Relaxed crystal structures

CaH2 (Pnma), relaxed in optB86b-vdW:
{"group": "Pnma", "cell": {"a": 5.844, "b": 3.539, "c": 6.731}, "sites": [["Ca", "4c", 0.2395, 0.25, 0.1109], ["H", "4c", 0.355, 0.25, 0.4277], ["H", "4c", 0.4739, 0.25, 0.8225]]}

RbLiO (Pnma), relaxed in optB86b-vdW:
{"group": "Pnma", "cell": {"a": 6.523, "b": 3.504, "c": 8.849}, "sites": [["Rb", "4c", 0.0011, 0.25, 0.1793], ["Li", "4c", 0.3962, 0.25, 0.001], ["O", "4c", 0.1884, 0.25, 0.5486]]}

LiCaBi (Pnma), relaxed in optB86b-vdW:
{"group": "Pnma", "cell": {"a": 7.722, "b": 4.706, "c": 8.421}, "sites": [["Li", "4c", 0.1527, 0.25, 0.0726], ["Ca", "4c", 0.0101, 0.25, 0.7026], ["Bi", "4c", 0.2685, 0.25, 0.4004]]}

ThS2 (Pnma), relaxed in optB86b-vdW:
{"group": "Pnma", "cell": {"a": 7.25, "b": 4.26, "c": 8.625}, "sites": [["Th", "4c", 0.2491, 0.25, 0.1201], ["S", "4c", 0.3599, 0.25, 0.4306], ["S", "4c", 0.4704, 0.25, 0.8335]]}

BaCl2 (Pnma), relaxed in optB86b-vdW:
{"group": "Pnma", "cell": {"a": 7.808, "b": 4.697, "c": 9.408}, "sites": [["Ba", "4c", 0.2486, 0.25, 0.119], ["Cl", "4c", 0.0303, 0.25, 0.8285], ["Cl", "4c", 0.1436, 0.25, 0.4311]]}

LaTeCl (Pnma), relaxed in optB86b-vdW:
{"group": "Pnma", "cell": {"a": 7.941, "b": 4.506, "c": 9.377}, "sites": [["La", "4c", 0.2369, 0.25, 0.1317], ["Te", "4c", 0.4628, 0.25, 0.8317], ["Cl", "4c", 0.3644, 0.25, 0.4398]]}

BaI2 (Pnma), relaxed in optB86b-vdW:
{"group": "Pnma", "cell": {"a": 8.835, "b": 5.252, "c": 10.662}, "sites": [["Ba", "4c", 0.2488, 0.25, 0.1214], ["I", "4c", 0.0276, 0.25, 0.8311], ["I", "4c", 0.144, 0.25, 0.4311]]}
